Relaxed structures: IrMg on amorphous HfO2

The learned potential PET-MAD made the oxide and the electrode by melting and quenching. DFT then relaxed the atoms toward forces of 0.1 eV/Å.

A periodic stack of oxide and electrode (Hf42Ir33Mg32O84), relaxed in r2SCAN:
191
Lattice="10.5 0 0 0 10.5 0 0 0 25.4586" pbc="T T T"
Hf 1.505 1.025 0.211
O 8.221 5.088 0.308
Hf 0.432 7.82 0.418
Hf 8.107 0.93 0.764
O 2.255 9.749 0.898
O 10.094 1.302 1.006
O 6.251 1.884 0.953
O 10.297 4.197 1.545
O 9.977 9.171 1.523
O 1.979 7.341 1.644
O 2.72 4.891 1.727
O 7.297 7.11 1.682
O 6.391 4.372 1.92
O 4.632 9.217 1.87
O 9.947 6.632 1.987
O 7.349 9.95 1.992
O 1.804 1.867 2.115
O 8.312 2.54 2.423
Hf 8.37 5.071 2.409
Hf 8.586 8.283 2.643
Hf 10.366 2.553 2.658
Hf 1.185 5.645 2.693
Hf 6.143 2.572 2.916
Hf 2.845 8.831 2.856
O 4.668 1 3.169
Hf 5.927 9.856 3.671
Hf 2.928 1.878 3.758
O 1.604 3.762 3.814
O 8.334 6.53 3.905
O 9.757 4.459 3.952
O 1.679 7.256 4.04
O 2.177 10.415 4.022
O 4.508 3.339 4.08
O 6.911 1.164 4.2
O 4.386 8.496 4.249
O 7.834 9.039 4.349
O 7.211 3.955 4.449
O 10.137 1.905 4.678
Hf 8.101 2.166 5.457
Hf 8.545 5.518 5.549
Hf 0.576 3.588 5.558
Hf 5.395 4.177 5.646
O 2.175 2.045 5.685
O 6.134 6.034 5.787
O 10.342 9.023 5.835
Hf 1.336 7.405 5.944
O 6.038 9.491 5.931
O 0.31 5.646 5.987
Hf 1.119 0.111 6.179
Hf 4.951 7.644 6.188
O 3.159 6.592 6.357
Hf 8.222 9.075 6.42
O 9.176 3.681 6.511
O 8.486 0.602 6.562
O 6.449 2.751 6.569
O 2.353 9.128 6.621
O 8.596 7.049 6.799
O 4.175 3.999 7.251
Mg 2.85 2.501 7.544
Mg 5.494 10.286 7.73
Mg 3.569 5.73 8.124
Mg 5.625 2.836 8.348
Mg 8.762 1.046 8.486
Mg 10.166 3.463 8.623
Mg 2.721 9.289 8.63
Ir 1.008 0.975 8.661
Ir 5.474 7.779 8.728
Mg 8.642 6.93 8.816
Ir 7.661 9.284 9.222
Ir 10.307 9.34 9.395
Ir 3.855 1.141 9.54
Mg 6.172 5.39 9.789
Ir 6.504 0.921 9.931
Ir 7.773 3.234 10.175
Ir 3.418 7.132 10.338
Mg 2.228 3.04 10.728
Mg 5.078 9.293 10.703
Ir 5.197 3.083 11.027
Ir 1.371 8.402 11.049
Ir 8.452 5.63 11.121
Mg 1.016 5.804 11.104
Mg 10.116 0.641 11.206
Ir 10.01 3.62 11.256
Mg 2.524 0.291 11.639
Ir 3.98 5.144 11.714
Mg 9.007 8.366 11.733
Ir 5.843 6.958 11.765
Ir 5.012 0.879 12.191
Mg 7.623 1.496 12.203
Mg 7.095 4.108 12.959
Mg 3.653 8.116 12.95
Ir 0.196 2.291 13.214
Ir 2.048 4.233 13.238
Ir 0.954 9.713 13.342
Ir 7.623 6.677 13.499
Ir 1.336 7.159 13.529
Mg 6.553 9.269 13.46
Ir 4.533 3.085 13.571
Mg 9.908 5.166 13.579
Ir 9.002 10.49 13.659
Mg 5.159 5.82 14.179
Ir 3.751 10.441 14.251
Ir 6.248 1.289 14.525
Ir 2.343 1.951 14.561
Mg 9.657 8.109 14.692
Ir 8.533 2.333 14.869
Ir 2.968 6.575 15.278
Ir 0.166 0.79 15.491
Ir 0.375 3.586 15.515
Ir 3.363 4.155 15.644
Ir 7.248 7.425 15.802
Mg 4.82 8.52 15.8
Mg 1.874 9.045 15.822
Mg 6.139 3.432 15.97
Mg 7.848 10.191 16.117
Mg 8.498 5.067 16.361
Mg 4.312 1.26 16.489
Mg 0.897 5.936 16.731
Mg 1.852 2.314 17.142
Mg 5.257 5.861 17.307
Ir 9.119 7.99 17.371
Mg 9.379 2.163 17.525
O 6.895 4.41 17.574
Ir 0.044 10.123 17.574
O 3.181 1.522 18.384
O 0.966 5.915 18.725
O 5.43 7.088 18.933
O 9.397 3.612 18.999
O 7.812 1.386 19.28
Hf 7.524 7.372 19.261
Hf 2.138 10.392 19.269
O 5.535 2.59 19.363
Hf 7.396 3.599 19.387
O 2.435 8.381 19.369
Hf 0.333 7.666 19.467
O 4.41 10.045 19.461
Hf 0.699 4.205 19.639
O 7.101 9.288 19.839
O 0.2 9.764 19.804
O 3.102 4.526 19.982
Hf 5.985 0.675 20.112
Hf 3.606 2.644 20.1
Hf 4.319 8.161 20.13
O 1.483 2.324 20.194
O 7.181 5.456 20.22
Hf 8.867 10.354 20.303
O 9.123 7.129 20.533
O 2.153 0.084 21.349
O 4.646 1.508 21.463
O 7.771 3.353 21.453
O 0.898 4.931 21.457
O 0.738 7.845 21.547
O 9.72 1.179 21.564
O 3.214 7.32 21.726
O 7.157 0.582 21.76
Hf 2.834 5.222 21.887
O 5.03 5.502 21.928
O 5.296 8.716 21.885
O 8.78 9.198 22.145
Hf 1.029 1.797 22.227
Hf 7.027 5.106 22.234
O 2.907 3.099 22.412
Hf 9.558 7.426 22.662
Hf 1.96 8.995 22.657
O 7.16 7.241 22.817
Hf 8.273 2.002 22.942
Hf 6.923 9.447 23.057
O 10.119 2.928 23.194
O 8.908 5.399 23.229
Hf 4.794 7.126 23.262
O 6.335 2.979 23.404
Hf 4.531 2.027 23.5
O 1.238 0.417 23.687
O 3.234 5.82 23.829
O 5.416 0.238 23.88
O 0.658 8.295 23.934
O 3.427 8.598 24.035
O 8.033 0.283 24.304
O 6.044 5.562 24.346
O 9.015 7.737 24.735
O 5.896 8.359 24.724
Hf 9.943 4.258 24.771
O 8.303 2.768 24.953
O 1.37 3.068 25.014
O 4.402 3.529 25.018
O 3.461 1.124 25.051
O 0.784 5.727 25.067
Hf 7.343 6.898 25.181
Hf 2.656 4.556 25.307
Hf 6.456 3.764 25.411
Hf 4.294 9.785 25.404

A periodic stack of oxide and electrode (Hf42Ir33Mg32O84), relaxed in r2SCAN:
191
Lattice="10.5 0 0 0 10.5 0 0 0 25.4362" pbc="T T T"
O 4.198 3.787 0.118
Hf 6.189 7.291 0.126
Hf 3.038 2.002 0.17
O 1.921 5.798 0.324
O 4.393 6.289 0.28
Hf 5.843 10.497 0.44
Hf 6.316 3.222 0.514
O 1.291 8.552 0.745
O 4.622 8.755 0.714
O 7.442 9.068 0.716
O 8.348 3.881 0.92
O 9.952 5.796 1.073
O 2.153 0.643 1.418
O 4.978 1.705 1.414
Hf 0.15 3.808 1.514
O 7.324 6.678 1.687
Hf 0.226 10.207 1.725
Hf 3.523 5.087 1.771
O 2.481 3.163 1.868
Hf 0.83 6.959 2.063
O 2.959 7.287 2.122
O 0.079 1.875 2.221
O 5.675 4.401 2.225
O 9.89 8.347 2.425
O 6.098 10.046 2.562
O 8.868 0.044 2.816
O 1.253 5.001 2.757
Hf 7.859 8.604 2.83
Hf 7.586 4.969 2.941
Hf 4.258 8.76 2.914
O 7.283 2.444 3.226
Hf 2.254 1.618 3.304
Hf 5.567 1.346 3.382
O 3.788 0.168 3.461
O 9.418 3.991 3.453
O 5.819 7.791 3.659
Hf 9.136 1.79 3.778
O 3.694 5.492 3.753
O 1.142 10.415 3.9
O 8.351 6.663 3.966
O 4.067 2.572 4.123
O 0.88 6.801 4.41
O 0.921 2.578 4.579
O 3.12 8.46 4.597
Hf 0.642 4.549 4.738
O 6.641 4.97 4.743
Hf 4.775 4.352 4.947
O 7.998 8.859 4.923
O 6.044 0.818 5.299
Hf 2.87 6.683 5.529
Hf 6.493 7.169 5.526
Hf 9.56 7.259 5.507
Hf 1.787 9.578 5.632
O 8.853 1.181 5.653
O 2.342 4.742 5.862
O 4.743 6.182 6.066
O 10.063 5.368 6.21
O 0.006 8.893 6.282
Hf 7.411 10.233 6.414
O 2.891 0.391 6.641
O 5.876 8.713 6.604
Hf 4.7 1.381 6.673
O 4.551 3.36 6.701
O 8.058 7.018 6.835
O 2.272 7.755 7.055
Mg 9.67 1.658 7.44
Mg 2.861 3.921 7.637
Mg 9.933 4.938 8.256
Mg 10.43 8.873 8.29
Mg 5.263 8.881 8.552
Mg 2.651 0.724 8.728
Ir 5.841 0.912 8.804
Mg 6.774 3.448 8.862
Mg 7.957 7.365 8.895
Ir 8.159 10.359 8.883
Mg 2.369 6.814 8.979
Ir 1 2.941 9.218
Ir 0.158 0.634 9.608
Ir 2.972 4.387 10.202
Ir 8.295 5.141 10.333
Ir 10.229 6.96 10.387
Ir 4.732 2.619 10.544
Mg 5.528 5.68 10.594
Mg 9.229 2.547 10.672
Ir 4.382 10.347 10.743
Mg 1.646 9.246 10.768
Ir 3.991 7.901 10.882
Ir 9.403 9.261 10.866
Ir 0.553 4.557 11.165
Mg 7.026 0.394 11.268
Mg 2.272 1.776 11.446
Ir 6.791 3.318 11.618
Ir 2.01 6.676 11.691
Ir 0.199 0.433 12.428
Ir 8.852 4.316 12.72
Mg 8.658 6.933 12.809
Mg 5.832 8.716 12.752
Mg 2.882 4.234 12.918
Mg 4.994 1.596 13.064
Ir 0.622 8.294 13.176
Mg 2.919 9.82 13.224
Ir 8.582 9.518 13.288
Ir 0.393 3.007 13.417
Mg 8.394 1.693 13.45
Mg 3.404 6.982 13.927
Mg 6.441 4.444 14.032
Ir 2.494 1.714 14.154
Mg 0.608 5.75 14.677
Ir 7.115 8.285 15.045
Mg 0.27 0.371 15.092
Ir 8.977 3.744 15.249
Ir 4.001 4.646 15.327
Ir 4.558 8.937 15.329
Ir 9.705 8.157 15.407
Ir 1.785 8.621 15.433
Ir 4.638 2.272 15.558
Ir 7.086 2.032 15.676
Ir 5.497 6.508 15.717
Ir 8.246 10.396 15.834
Ir 8.148 6.116 15.963
Ir 1.026 2.943 16.089
Mg 2.902 0.375 16.531
Mg 6.289 4.198 16.911
Mg 5.929 10.425 17.079
Mg 9.251 1.891 17.319
Mg 2.462 4.923 17.344
Mg 3.499 7.618 17.286
Mg 10.238 4.809 17.405
Ir 0.849 7.195 17.365
Mg 9.406 9.106 18.049
O 2.857 0.952 18.469
Hf 1.44 2.367 18.578
O 6.806 4.684 18.649
Hf 8.201 6.237 18.657
O 7.77 8.164 18.915
O 5.706 10.392 19.076
O 10.091 1.89 19.209
O 2.142 4.143 19.24
O 9.775 5.006 19.449
Hf 4.215 0.985 19.94
O 4.784 2.998 19.903
Hf 1.159 6.332 19.921
O 9.257 9.913 20.099
Hf 7.051 9.428 20.289
Hf 6.436 4.083 20.449
O 7.448 5.913 20.649
O 3.202 6.18 20.556
O 8.134 3.209 20.922
Hf 9.267 1.37 20.99
O 3.525 9.809 21.014
O 2.673 1.962 21.114
Hf 3.179 3.984 21.072
O 1.611 8.078 21.058
O 5.669 8.102 21.137
O 7.303 0.78 21.179
O 9.933 6.816 21.161
Hf 9.466 4.771 21.61
Hf 10.289 8.782 21.622
O 1.213 4.811 21.668
Hf 3.568 7.835 21.719
O 5.063 4.802 21.805
O 4.958 1.163 21.993
O 0.343 0.373 22.052
O 8.095 8.706 22.093
Hf 7.053 7.006 22.311
O 10.072 2.873 22.433
Hf 3.247 0.412 22.736
O 7.881 5.172 22.935
Hf 6.564 1.258 23.165
O 3.126 3.772 23.213
O 8.619 0.787 23.273
O 2.853 6.477 23.445
O 5.451 6.929 23.535
O 3.199 8.983 23.522
O 10.226 8.67 23.574
O 10.148 5.385 23.678
Hf 0.013 1.488 23.79
O 6.059 3.139 23.839
Hf 1.549 4.934 23.777
Hf 4.848 4.892 23.827
O 6.464 9.862 23.964
O 1.958 1.162 24.09
Hf 8.56 9.426 24.3
O 7.921 7.343 24.37
O 4.417 0.863 24.53
Hf 8.596 5.487 24.916
O 0.806 3.223 25.08
O 6.527 5.204 25.14
Hf 2.906 7.723 25.198
O 9.908 0.169 25.407
O 7.13 1.443 25.399

A periodic stack of oxide and electrode (Hf42Ir33Mg32O84), relaxed in r2SCAN:
191
Lattice="10.5 0 0 0 10.5 0 0 0 24.893" pbc="T T T"
O 2.798 8.272 0.335
Hf 1.109 1.364 0.536
Hf 4.961 6.026 0.475
Hf 7.893 4.157 0.665
O 9.233 1.191 0.79
O 7.35 9.583 0.767
O 9.291 7.859 0.899
O 7.029 5.95 0.986
Hf 3.907 3.217 1.069
O 0.534 9.849 1.136
O 5.472 1.654 1.162
Hf 0.961 7.812 1.392
O 5.304 7.78 1.527
O 1.826 3.616 1.553
Hf 3.999 9.526 1.586
O 2.656 0.508 1.685
Hf 7.351 7.825 1.812
O 4.468 4.99 2.18
O 9.535 3.976 2.317
O 7.294 3.162 2.429
O 0.602 1.69 2.544
Hf 9.093 1.808 2.733
O 0.961 6.325 2.855
O 2.561 8.557 2.881
O 7.57 0.576 3.063
O 4.09 2.699 3.078
Hf 5.913 1.721 3.219
O 4.886 10.322 3.238
O 0.036 8.655 3.29
Hf 0.86 4.113 3.385
O 8.08 6.43 3.448
Hf 1.183 10.409 3.35
O 7.033 8.624 3.666
Hf 4.391 4.407 4.165
Hf 8.048 4.449 4.175
O 9.77 0.398 4.284
Hf 2.692 7.098 4.319
O 2.494 5.036 4.352
Hf 9.916 7.146 4.379
O 4.82 6.444 4.545
O 2.641 0.467 4.625
O 8.87 2.722 4.592
O 6.178 3.493 4.669
O 10.021 5.103 4.79
O 1.013 2.752 4.866
Hf 7.892 10.124 4.922
Hf 6.65 7.24 5.149
O 6.188 0.894 5.175
Hf 4.41 10.13 5.209
O 1.078 7.176 5.562
O 8.651 8.186 5.633
O 3.325 8.487 5.62
O 7.432 5.517 5.839
O 3.888 3.269 5.874
O 5.997 8.915 6.112
Hf 2.238 1.932 6.219
Hf 9.781 1.897 6.234
O 0.849 0.458 6.525
Hf 5.772 2.554 6.721
O 8.589 0.161 6.792
Mg 0.406 5.375 6.824
O 4.295 0.779 6.956
O 7.878 2.637 6.989
Mg 1.98 8.279 7.109
Mg 3.219 4.351 7.52
Mg 7.883 4.615 7.726
Mg 9.019 8.776 7.681
Mg 5.234 9.501 7.987
Ir 0.96 3.174 8.233
Mg 0.726 0.534 8.496
Mg 4.756 6.326 8.604
Mg 8.256 1.368 8.716
Ir 5.41 3.729 8.931
Ir 1.977 6.281 8.879
Ir 9.719 6.212 9.164
Mg 3.589 1.626 9.251
Ir 0.618 8.48 9.338
Ir 3.31 8.503 9.517
Ir 5.898 8.196 10.066
Ir 3.098 4.154 10.2
Mg 9.358 3.704 10.338
Ir 8.388 8.146 10.275
Mg 7.019 5.574 10.44
Ir 6.915 2.688 10.563
Ir 2.029 10.401 10.628
Ir 9.766 10.403 10.613
Ir 1.207 2.348 10.795
Mg 0.949 5.38 10.998
Mg 6.916 10.459 10.986
Mg 3.901 6.628 11.33
Ir 5.023 4.193 11.923
Ir 9.23 6.338 11.958
Mg 1.003 8.29 11.953
Mg 4.161 9.449 12.1
Mg 3.402 1.975 12.209
Mg 8.822 1.606 12.458
Mg 6.709 7.652 12.541
Ir 6.069 1.895 12.732
Ir 0.331 3.585 12.788
Ir 8.901 9.079 12.755
Mg 1.002 0.621 13.157
Mg 7.808 4.307 13.243
Mg 2.686 4.746 13.224
Ir 0.548 6.163 13.724
Ir 2.868 7.557 13.742
Ir 6.786 10.226 13.862
Mg 4.907 5.896 14.241
Ir 4.721 3.232 14.406
Ir 0.438 8.806 14.503
Ir 2.315 2.642 14.743
Mg 8.753 6.969 14.692
Ir 5.229 8.568 14.738
Ir 9.143 0.029 14.846
Ir 7.388 2.134 14.941
Ir 10.012 2.394 14.902
Mg 4.343 0.682 15.178
Ir 0.866 4.508 15.682
Ir 8.722 4.385 15.826
Ir 2.658 9.121 15.845
Ir 6.231 4.324 15.995
Mg 1.12 0.751 16.178
Ir 6.46 6.782 16.158
Mg 1.128 7.04 16.152
Mg 7.969 8.983 16.708
Mg 3.779 3.642 16.904
Mg 4.679 8.438 17.214
Mg 8.752 2.175 17.261
O 3.554 5.28 18.121
O 1.007 0.632 18.227
Hf 1.48 5.158 18.185
O 0.675 7.146 18.239
O 4.143 2.232 18.347
Hf 1.457 9.164 18.261
O 9.002 9.063 18.433
Hf 5.463 5.865 18.582
O 8.047 1.697 18.997
O 1.44 3.283 19.03
O 4.954 7.988 19.068
O 6.365 4.066 19.191
Hf 2.503 1.566 19.305
Hf 5.959 2.054 19.435
O 9.912 4.988 19.497
O 6.356 10.478 19.572
Hf 9.499 7.211 19.734
O 2.749 9.896 19.654
O 7.528 6.3 19.821
Hf 8.449 10.269 19.897
Hf 4.693 9.564 20.206
O 2.047 5.491 20.336
O 0.284 8.73 20.325
Hf 8.032 4.353 20.385
O 4.306 1.226 20.644
O 4.943 6.104 20.797
O 7.967 8.548 20.844
Hf 0.774 3.99 20.895
O 1.811 2.14 21.237
O 6.867 2.62 21.19
O 9.776 0.485 21.347
O 9.473 3.317 21.595
O 9.681 6.385 21.615
Hf 6.646 7.152 21.659
Hf 3.275 5.78 21.869
O 5.255 8.786 21.913
Hf 0.778 9.646 22.019
O 7.139 5.076 22.097
O 4.134 3.764 22.237
O 2.421 7.639 22.226
Hf 3.39 1.782 22.507
O 2.735 10.27 22.586
O 1.577 4.644 22.669
Hf 6.048 3.518 22.81
Hf 9.359 1.85 23.018
O 5.32 1.581 23.169
O 8.078 0.253 23.435
O 7.587 7.396 23.417
Hf 3.723 8.578 23.392
O 10.236 8.61 23.35
O 4.702 6.739 23.454
Hf 9.422 6.731 23.527
O 0.305 0.475 23.686
O 7.669 2.74 24.036
O 0.211 2.847 24.258
O 2.833 2.163 24.453
O 9.349 4.961 24.507
Hf 6.408 0.635 24.567
Hf 1.216 4.586 24.629
O 4.825 9.874 24.637
O 5.703 4.107 24.836
O 3.25 4.941 24.829
O 0.794 6.522 24.767
Hf 9.266 9.757 24.843

A periodic stack of oxide and electrode (Hf42Ir33Mg32O84), relaxed in r2SCAN:
191
Lattice="10.5 0 0 0 10.5 0 0 0 25.9442" pbc="T T T"
Hf 2.899 9.078 0.134
Hf 5.253 1.799 0.23
Hf 7.849 4.63 0.264
Hf 8.333 9.13 0.4
Hf 5.202 6.845 0.467
O 1.614 0.214 0.786
O 6.514 8.571 0.942
O 4.147 0.327 1.135
O 9.412 7.589 1.202
O 6.824 0.831 1.303
O 1.23 5.289 1.386
O 1.304 8.152 1.431
O 6.775 5.759 1.598
O 3.915 5.446 1.694
O 5.444 3.05 1.757
O 4.099 8.198 1.775
O 10.355 2.058 1.884
O 8.337 3.746 2.015
O 2.607 2.777 2.083
O 8.871 9.895 2.215
Hf 2.559 6.864 2.388
Hf 5.645 9.85 2.425
Hf 2.436 0.743 2.62
Hf 0.774 3.728 2.648
Hf 8.149 1.703 2.693
Hf 10.156 8.359 2.917
Hf 4.293 3.922 3.023
O 1.083 9.888 3.37
Hf 7.576 5.1 3.506
O 3.911 10.222 3.602
O 0.89 6.805 3.68
O 8.716 6.856 3.719
O 6.601 0.776 3.802
O 2.305 4.486 3.919
O 5.607 5.107 4.087
O 6.162 8.795 4.072
O 10.025 3.946 4.174
O 9.239 1.047 4.296
O 7.551 3.084 4.33
O 3.258 7.26 4.353
O 1.732 1.651 4.472
O 4.36 2.613 4.547
O 9.612 9.044 4.937
Hf 4.194 8.917 5.242
Hf 7.553 10.023 5.183
Hf 1.827 5.98 5.327
Hf 0.743 10.459 5.299
Hf 9.218 2.658 5.538
O 7.587 5.63 5.632
Hf 8.885 7.154 5.723
Hf 2.664 3.031 5.782
Hf 5.71 1.89 5.886
O 3.59 4.95 6.089
O 2.366 9.553 6.053
Hf 5.545 5.477 6.201
O 5.562 10.299 6.151
O 7.706 1.245 6.398
O 1.162 4.184 6.433
O 0.185 6.62 6.351
O 5.044 7.443 6.387
O 10.437 1.317 6.574
O 7.729 8.536 6.597
O 6.152 3.599 6.845
O 3.869 2.033 6.995
Mg 6.111 8.397 7.78
Mg 0.197 5.282 7.876
Mg 9.06 1.155 8.104
Mg 7.16 3.969 8.621
Mg 2.337 9.246 8.903
Mg 3.939 2.208 8.952
Mg 3.593 6.375 9.237
Mg 8.877 8.057 9.521
Ir 6.531 6.48 9.753
Ir 9.169 5.442 10.014
Ir 9.221 2.901 10.126
Ir 0.978 6.775 10.087
Ir 4.865 8.568 10.07
Mg 1.127 4.061 10.335
Ir 5.018 4.433 10.29
Ir 9.024 0.12 10.433
Mg 0.943 1.231 10.829
Ir 0.422 9.189 10.812
Ir 3.456 0.23 11.036
Mg 5.809 1.717 11.154
Ir 3.166 2.74 11.321
Ir 2.773 8.189 11.347
Mg 6.962 9.316 11.522
Ir 2.809 5.552 11.644
Mg 7.463 4.082 11.741
Ir 7.84 6.7 11.967
Mg 5.133 6.742 12.072
Ir 8.296 1.556 12.311
Ir 0.185 3.033 12.614
Mg 10.407 5.73 12.555
Ir 4.652 4.104 12.882
Mg 9.412 8.741 13.041
Ir 1.608 9.641 13.151
Mg 4.631 9.818 13.267
Mg 2.49 1.659 13.572
Mg 2.236 4.49 13.918
Ir 6.639 5.258 13.93
Mg 6.419 2.382 14.034
Mg 2.743 7.379 14.022
Ir 6.699 7.948 13.951
Mg 10.119 0.892 14.097
Ir 7.359 10.498 14.136
Ir 8.842 3.637 14.308
Mg 8.689 6.489 15.044
Ir 0.584 8.832 15.332
Ir 0.745 2.995 15.359
Ir 2.834 10.127 15.436
Ir 4.641 3.729 15.462
Ir 0.757 6.304 15.583
Ir 4.846 8.811 15.707
Mg 5.192 6.241 15.999
Ir 8.928 9.719 16.088
Ir 8.55 1.77 16.221
Ir 7.093 3.977 16.223
Ir 3.126 1.977 16.291
Mg 5.897 0.727 16.445
Ir 7.066 8.276 16.637
Mg 2.383 4.627 16.76
Mg 0.582 0.761 16.877
Mg 9.664 4.327 16.977
Mg 2.587 8.057 17.223
Ir 7.318 6.04 17.624
Mg 9.686 7.484 17.563
Mg 5.528 3.869 18.275
Hf 2.895 1.627 18.717
O 1.147 0.66 18.8
Mg 8.6 1.263 18.88
O 10.444 7.733 19.326
O 2.688 8.711 19.281
O 4.28 0.486 19.663
O 3.7 3.323 19.665
Hf 0.799 9.459 19.907
Hf 6.891 6.672 20.032
O 6.369 8.646 20.033
O 6.258 3.552 20.12
O 7.107 0.975 20.176
O 9.395 2.562 20.321
O 8.74 5.393 20.33
O 4.725 6.639 20.29
Hf 4.374 8.982 20.327
O 9.472 10.35 20.358
Hf 3.474 5.097 20.693
O 1.601 5.586 20.761
Hf 5.37 1.814 20.947
Hf 10.36 6.546 20.967
Hf 7.965 3.769 21.144
Hf 7.638 9.777 21.266
O 8.423 7.739 21.408
O 1.375 0.289 21.484
Hf 10.205 1.493 21.788
O 0.753 8.273 21.753
O 5.672 10.393 21.814
O 3.603 8.892 22.215
O 3.837 1.793 22.269
O 6.928 5.457 22.274
O 4.089 4.638 22.46
O 6.492 2.759 22.622
O 1.083 2.967 22.637
O 8.581 0.539 22.685
O 9.02 3.081 22.831
O 9.784 5.818 22.872
Hf 1.763 9.447 23.014
O 6.84 8.632 23.27
Hf 8.082 7.017 23.377
Hf 5.675 4.527 23.62
Hf 5.115 9.664 23.616
Hf 2.569 1.965 23.687
O 0.81 0.697 23.949
Hf 10.466 4.168 23.99
Hf 7.841 1.784 24.106
O 3.248 10.479 24.334
O 6.091 0.691 24.602
O 1.473 5.511 24.584
O 9.222 8.013 24.733
O 1.478 8.416 24.731
O 6.898 6.005 24.825
O 3.866 2.87 25.047
O 4.483 5.405 25.105
O 4.561 8.312 25.072
O 6.642 3.293 25.188
O 9.218 2.886 25.25
O 1.321 3.033 25.307
O 8.918 0.385 25.453
O 9.54 5.381 25.512
Hf 0.41 6.968 25.768
Hf 0.154 1.37 25.883
Hf 2.748 4.662 25.861
